Relaxed structures from a DFT study of Y on Si's site in Si (Fd-3m)

They can include metastable forms, forms that only their symmetry keeps from distorting, and reference structures, such as a clean host or a free molecule. Many lattices were held, and may come from another functional. Learned potentials proposed many of the starting structures, and made any amorphous part.

A supercell with the defect (215 Si and 1 Y atoms, charge +1), relaxed in r2SCAN:
216
Lattice="16.3327 0 0 0 0 16.3327 0 -16.3327 0" pbc="T T T"
Si 14.384 -1.986 0.626
Si 11.596 -15.657 0.678
Si 6.142 -15.649 0.684
Si 3.446 -12.889 0.7
Si 8.857 -12.933 0.681
Si 14.255 -12.9 0.661
Si 0.679 -10.199 0.682
Si 6.143 -10.196 0.686
Si 11.555 -10.198 0.682
Si 3.406 -7.49 0.682
Si 8.848 -7.471 0.679
Si 14.283 -7.489 0.685
Si 0.647 -4.778 0.701
Si 6.122 -4.754 0.678
Si 11.585 -4.752 0.673
Si 3.397 -2.02 0.658
Si 8.861 -2.04 0.679
Si 0.976 -15.184 1.151
Si 4.781 -14.289 2.043
Si 10.221 -14.299 2.034
Si 2.037 -11.556 2.047
Si 7.497 -11.569 2.04
Si 12.912 -11.552 2.046
Si 4.77 -8.845 2.043
Si 10.199 -8.837 2.042
Si 15.649 -8.845 2.045
Si 2.041 -6.129 2.04
Si 7.483 -6.115 2.042
Si 12.928 -6.121 2.044
Si 4.744 -3.403 2.042
Si 10.22 -3.401 2.04
Si 15.605 -3.404 2.044
Si 7.497 -0.684 2.04
Si 12.964 -0.708 2.01
Si 2.064 -0.688 2.112
Si 15.531 -14.17 2.166
Si 8.857 -15.653 3.4
Si 14.254 -15.676 3.435
Si 3.445 -15.632 3.443
Si 6.137 -12.925 3.408
Si 11.564 -12.93 3.404
Si 3.409 -10.203 3.407
Si 8.848 -10.205 3.405
Si 14.284 -10.199 3.407
Si 0.678 -7.487 3.405
Si 6.128 -7.482 3.403
Si 11.564 -7.482 3.402
Si 3.392 -4.767 3.405
Si 8.851 -4.759 3.398
Si 14.291 -4.781 3.42
Si 0.647 -2.062 3.417
Si 6.122 -2.039 3.393
Si 11.585 -2.034 3.392
Si 0.68 -12.869 3.465
Si 2.037 -14.286 4.777
Si 7.496 -14.292 4.763
Si 12.913 -14.287 4.78
Si 4.766 -11.568 4.764
Si 10.207 -11.567 4.765
Si 15.635 -11.526 4.807
Si 2.044 -8.842 4.764
Si 7.485 -8.845 4.764
Si 12.923 -8.841 4.765
Si 4.766 -6.122 4.761
Si 10.205 -6.123 4.762
Si 15.652 -6.134 4.773
Si 2.041 -3.401 4.768
Si 7.484 -3.403 4.754
Si 12.928 -3.405 4.76
Si 4.789 -0.686 4.787
Si 10.217 -0.683 4.756
Si 15.65 -0.678 4.779
Si 0.679 -15.651 6.135
Si 11.556 -15.653 6.135
Si 6.142 -15.645 6.137
Si 3.409 -12.926 6.13
Si 8.847 -12.928 6.128
Si 14.284 -12.928 6.135
Si 0.689 -10.19 6.144
Si 6.125 -10.206 6.126
Si 11.567 -10.207 6.126
Si 3.407 -7.484 6.123
Si 8.847 -7.486 6.124
Si 14.288 -7.488 6.127
Si 0.678 -4.766 6.126
Si 6.128 -4.764 6.121
Si 11.564 -4.763 6.121
Si 3.406 -2.043 6.129
Si 8.847 -2.04 6.11
Si 14.283 -2.046 6.128
Si 4.769 -14.289 7.488
Si 10.2 -14.289 7.494
Si 15.649 -14.289 7.489
Si 2.045 -11.569 7.49
Si 7.485 -11.568 7.487
Si 12.923 -11.567 7.492
Si 4.763 -8.846 7.485
Si 10.206 -8.847 7.486
Si 15.642 -8.847 7.486
Si 2.044 -6.125 7.481
Si 7.485 -6.125 7.484
Si 12.923 -6.126 7.48
Si 4.77 -3.404 7.484
Si 10.199 -3.403 7.475
Si 15.649 -3.406 7.483
Si 2.047 -0.68 7.486
Si 7.504 -0.68 7.485
Si 12.925 -0.681 7.487
Si 3.406 -15.651 8.844
Si 14.284 -15.65 8.846
Si 0.678 -12.929 8.847
Si 3.407 -10.21 8.849
Si 8.847 -10.209 8.848
Si 14.289 -10.206 8.845
Si 0.69 -7.505 8.829
Si 6.125 -7.487 8.845
Si 11.568 -7.488 8.846
Si 3.409 -4.768 8.842
Si 8.848 -4.766 8.844
Si 14.283 -4.768 8.838
Si 0.679 -2.043 8.838
Si 6.143 -2.048 8.835
Si 11.555 -2.043 8.837
Si 8.848 -15.654 8.86
Si 6.127 -12.93 8.851
Si 11.565 -12.932 8.852
Si 2.041 -14.294 10.204
Si 7.484 -14.29 10.216
Si 12.929 -14.289 10.211
Si 4.766 -11.571 10.21
Si 10.205 -11.57 10.209
Si 15.653 -11.56 10.199
Si 2.045 -8.852 10.208
Si 12.923 -8.853 10.207
Si 7.485 -8.848 10.206
Si 15.635 -6.169 10.165
Si 4.766 -6.125 10.207
Si 10.207 -6.127 10.206
Si 2.037 -3.408 10.195
Si 7.497 -3.401 10.208
Si 12.912 -3.407 10.191
Si 4.79 -0.675 10.183
Si 10.217 -0.677 10.215
Si 15.65 -0.685 10.195
Si 0.68 -4.826 11.508
Si 3.446 -2.061 11.528
Si 14.255 -2.022 11.538
Si 6.123 -15.656 11.577
Si 11.585 -15.659 11.581
Si 0.649 -15.635 11.557
Si 3.392 -12.927 11.566
Si 8.852 -12.935 11.574
Si 14.293 -12.913 11.552
Si 0.678 -10.208 11.568
Si 6.127 -10.212 11.569
Si 11.565 -10.213 11.571
Si 3.409 -7.491 11.565
Si 8.847 -7.489 11.567
Si 14.284 -7.496 11.567
Si 6.137 -4.769 11.564
Si 11.563 -4.765 11.569
Si 8.857 -2.042 11.572
Si 15.531 -3.527 12.809
Si 4.746 -14.289 12.928
Si 10.219 -14.293 12.932
Si 15.607 -14.288 12.927
Si 2.041 -11.565 12.933
Si 7.484 -11.577 12.928
Si 12.929 -11.573 12.928
Si 10.2 -8.855 12.928
Si 15.649 -8.85 12.928
Si 4.769 -8.849 12.928
Si 2.037 -6.138 12.925
Si 7.496 -6.124 12.931
Si 12.913 -6.141 12.926
Si 4.781 -3.404 12.928
Si 10.221 -3.395 12.938
Si 2.068 -0.675 12.86
Si 7.497 -0.676 12.93
Si 12.962 -0.655 12.961
Si 0.975 -2.511 13.823
Si 3.4 -15.673 14.312
Si 8.861 -15.655 14.294
Si 14.38 -15.704 14.343
Si 0.649 -12.918 14.274
Si 6.123 -12.938 14.295
Si 11.585 -12.942 14.298
Si 3.406 -10.205 14.29
Si 8.848 -10.221 14.293
Si 14.284 -10.207 14.289
Si 0.679 -7.496 14.29
Si 6.142 -7.498 14.284
Si 11.556 -7.496 14.292
Si 3.445 -4.803 14.271
Si 8.857 -4.761 14.292
Si 14.255 -4.796 14.314
Si 6.142 -2.045 14.288
Si 11.596 -2.039 14.296
Si 7.497 -14.292 15.648
Si 12.962 -14.322 15.627
Si 2.068 -14.22 15.647
Si 10.217 -11.576 15.649
Si 4.79 -11.544 15.646
Si 15.65 -6.14 15.649
Y 0.232 -0.676 15.648
Si 15.649 -11.556 15.656
Si 2.047 -8.847 15.652
Si 7.504 -8.845 15.652
Si 12.925 -8.848 15.652
Si 4.789 -6.148 15.658
Si 10.217 -6.117 15.655
Si 2.064 -3.472 15.659
Si 7.497 -3.401 15.655
Si 12.965 -3.371 15.679
Si 4.788 -0.68 15.652
Si 10.227 -0.68 15.652
